Relaxed surfaces of VH (Cccm)

Miller indices refer to the conventional cell with roughly a = 3.1 Å, b = 4.4 Å, c = 4.5 Å. A slab's termination, or an adsorbate's site, needn't be the most stable one. Unless it was free, the lattice is the bulk crystal's, which may come from another functional.

A (110) slab (32 H and 32 V atoms), relaxed in r2SCAN:
64
Lattice="5.5602 0 0 0 9.1037 0 0 0 25.0784" pbc="T T F"
H 1.508 1.157 7.252
H 4.288 1.157 7.252
H 1.508 7.946 7.252
H 4.288 7.946 7.252
V 0.153 0 7.776
V 2.933 0 7.776
H 2.692 3.344 8.326
H 5.472 3.344 8.326
H 2.692 5.76 8.326
H 5.472 5.76 8.326
V 1.32 2.185 8.81
V 4.1 2.185 8.81
V 1.32 6.918 8.81
V 4.1 6.918 8.81
V 2.454 4.552 9.773
V 5.234 4.552 9.773
V 2.254 0 10.027
V 5.034 0 10.027
H 1.861 3.411 11.052
H 4.641 3.411 11.052
H 1.861 5.692 11.052
H 4.641 5.692 11.052
V 0.478 2.269 11.244
V 3.258 2.269 11.244
V 0.478 6.835 11.244
V 3.258 6.835 11.244
H 1.867 1.151 11.386
H 4.647 1.151 11.386
H 1.867 7.953 11.386
H 4.647 7.953 11.386
V 1.473 4.552 12.42
V 4.253 4.552 12.42
V 1.381 0 12.658
V 4.161 0 12.658
H 0.986 3.401 13.692
H 3.767 3.401 13.692
H 0.986 5.703 13.692
H 3.767 5.703 13.692
V 2.375 2.283 13.834
V 5.155 2.283 13.834
V 2.375 6.821 13.834
V 5.155 6.821 13.834
H 0.992 1.141 14.026
H 3.772 1.141 14.026
H 0.992 7.963 14.026
H 3.772 7.963 14.026
V 0.599 4.552 15.052
V 3.379 4.552 15.051
V 0.4 0 15.306
V 3.18 0 15.306
V 1.534 2.367 16.268
V 4.314 2.366 16.268
V 1.534 6.737 16.268
V 4.314 6.737 16.268
H 0.161 1.208 16.752
H 2.942 1.208 16.752
H 0.161 7.896 16.752
H 2.942 7.896 16.752
V 2.7 4.552 17.303
V 5.48 4.552 17.303
H 1.345 3.395 17.826
H 4.125 3.395 17.826
H 1.345 5.709 17.826
H 4.125 5.709 17.826

A (110) slab (16 H and 16 V atoms), relaxed in r2SCAN with the first 16 atoms held:
32
Lattice="4.5519 0 0 0 5.5602 0 0 0 23.7636" pbc="T T F"
V 0 2.329 9.91
V 0 5.109 9.91
V 2.276 0.488 11.224
H 1.138 1.878 11.224
H 3.414 1.878 11.224
V 2.276 3.268 11.224
H 1.138 4.658 11.224
H 3.414 4.658 11.224
V 0 1.427 12.539
V 0 4.207 12.539
H 1.138 0.975 13.854
H 3.414 0.975 13.854
V 2.276 2.366 13.854
H 1.138 3.756 13.854
H 3.414 3.756 13.854
V 2.276 5.146 13.854
V 0 0.43 7.316
V 0 3.211 7.316
V 2.276 1.374 8.643
H 1.167 2.765 8.56
H 3.385 2.765 8.56
V 2.276 4.154 8.643
H 1.167 5.545 8.56
H 3.385 5.545 8.56
V 0 0.549 15.208
V 0 3.329 15.208
V 2.276 1.608 16.227
V 2.276 4.388 16.227
H 1.12 0.25 16.659
H 3.432 0.25 16.659
H 1.12 3.031 16.659
H 3.432 3.031 16.659
